Relaxed structures: Sr0.5Pb0.5GeO3/NaSbO3 on CaTiO3(001)

Each layer is strained to the substrate's lattice, and an alloy is one ordered cell. In a superlattice, the layers' middles were held while the interfaces relaxed.

Bulk Sr0.5Pb0.5GeO3, strained in its (001) plane, started from a⁻a⁻c⁻ tilts (Sr0.5Pb0.5GeO3), relaxed in r2SCAN:
{"group": "P4/mmm", "cell": {"a": 5.401, "c": 3.826}, "sites": [["Ge", "2f", 0, 0.5, 0], ["O", "2e", 0, 0.5, 0.5], ["O", "4j", 0.2535, 0.2535, 0], ["Pb", "1b", 0, 0, 0.5], ["Sr", "1d", 0.5, 0.5, 0.5]]}

A superlattice of the two layers (13 Ge, 11 Na, 72 O, 6 Pb, 11 Sb and 7 Sr atoms), relaxed in r2SCAN:
120
Lattice="5.401 0 0 0 5.401 0 0 0 46.0306" pbc="T T T"
Ge 2.673 2.687 0.109
Sb 0.009 5.383 0.082
O 3.835 1.182 0.184
O 4.193 3.836 0.216
Na 5.382 2.546 1.876
O 2.303 2.782 1.918
Na 2.72 5.224 1.869
O 0.419 0.109 1.971
O 3.769 1.061 3.529
O 4.332 3.771 3.525
Sb 2.703 2.69 3.84
Sb 5.39 5.393 3.884
O 1.081 1.597 4.198
O 1.612 4.296 4.188
Na 2.659 0.204 5.763
O 3.164 2.571 5.774
Na 0.034 2.899 5.768
O 4.923 5.266 5.79
O 1.085 1.607 7.352
O 1.616 4.308 7.352
Sb 0 0 7.694
Sb 2.7 2.7 7.694
O 3.785 1.093 8.037
O 4.316 3.794 8.037
O 0.467 0.125 9.618
Na 5.365 2.495 9.618
O 2.234 2.826 9.618
Na 2.737 5.195 9.618
O 3.785 1.093 11.199
O 4.316 3.794 11.199
Sb 0 0 11.541
Sb 2.7 2.7 11.541
O 1.085 1.607 11.884
O 1.616 4.308 11.884
Na 2.664 0.206 13.465
O 3.167 2.575 13.465
Na 0.036 2.906 13.465
O 4.934 5.276 13.465
O 1.082 1.611 15.041
O 1.62 4.314 15.075
Sb 5.395 0.006 15.382
Sb 2.705 2.698 15.381
O 3.778 1.086 15.719
O 4.319 3.793 15.731
O 0.422 0.166 17.307
Na 5.385 2.52 17.31
O 2.268 2.766 17.307
Na 2.72 5.207 17.31
O 4.323 3.784 18.923
O 3.749 1.046 19.028
Sb 2.693 2.696 19.235
Sb 0.014 5.394 19.233
O 1.663 4.352 19.398
O 1.067 1.633 19.581
O 2.999 2.732 21.183
O 5.2 5.278 21.186
Sr 2.703 0.047 21.353
Na 5.387 2.744 21.455
O 1.343 1.364 22.972
O 1.374 4.071 23.017
Ge 5.394 0.002 23.099
Ge 2.713 2.715 23.098
O 4.028 1.329 23.178
O 4.028 4.081 23.227
O 0.1 0.022 25.003
Sr 2.7 0.005 25.026
O 2.62 2.68 25.005
Pb 5.397 2.701 24.982
Ge 0.01 0.003 26.911
O 4.035 1.333 26.885
Ge 2.694 2.701 26.911
O 1.372 4.072 26.947
O 4.033 4.073 26.869
O 1.373 1.332 26.965
Sr 2.705 0 28.821
O 2.727 2.707 28.82
Pb 5.4 2.701 28.809
O 5.374 5.397 28.821
Ge 0 0 30.725
O 1.37 1.331 30.724
O 4.032 1.332 30.726
Ge 2.7 2.7 30.725
O 1.369 4.069 30.724
O 4.031 4.07 30.726
O 0.001 0 32.638
Sr 2.701 0 32.638
Pb 0.001 2.701 32.638
O 2.7 2.701 32.638
Ge 0 0 34.552
O 1.37 1.331 34.552
O 4.032 1.332 34.551
Ge 2.7 2.7 34.552
O 1.369 4.069 34.553
O 4.031 4.07 34.551
Sr 2.7 0 36.465
O 5.4 0 36.465
O 2.701 2.7 36.465
Pb 5.4 2.7 36.465
O 1.366 1.339 38.349
Ge 0.005 0.004 38.362
O 4.029 1.335 38.393
Ge 2.694 2.705 38.371
O 1.37 4.075 38.35
O 4.031 4.074 38.394
O 0.062 0.012 40.265
Sr 2.695 0.01 40.266
Pb 0 2.706 40.261
O 2.642 2.707 40.285
O 4.046 1.351 42.11
O 4.015 4.106 42.107
Ge 5.388 0.009 42.154
O 1.366 1.332 42.248
Ge 2.713 2.717 42.205
O 1.353 4.081 42.242
Sr 2.694 0.042 44.054
O 5.243 0.006 44.095
Pb 0.002 2.717 44.055
O 2.841 2.706 44.097
O 1.242 1.502 45.836
O 1.542 4.174 45.847
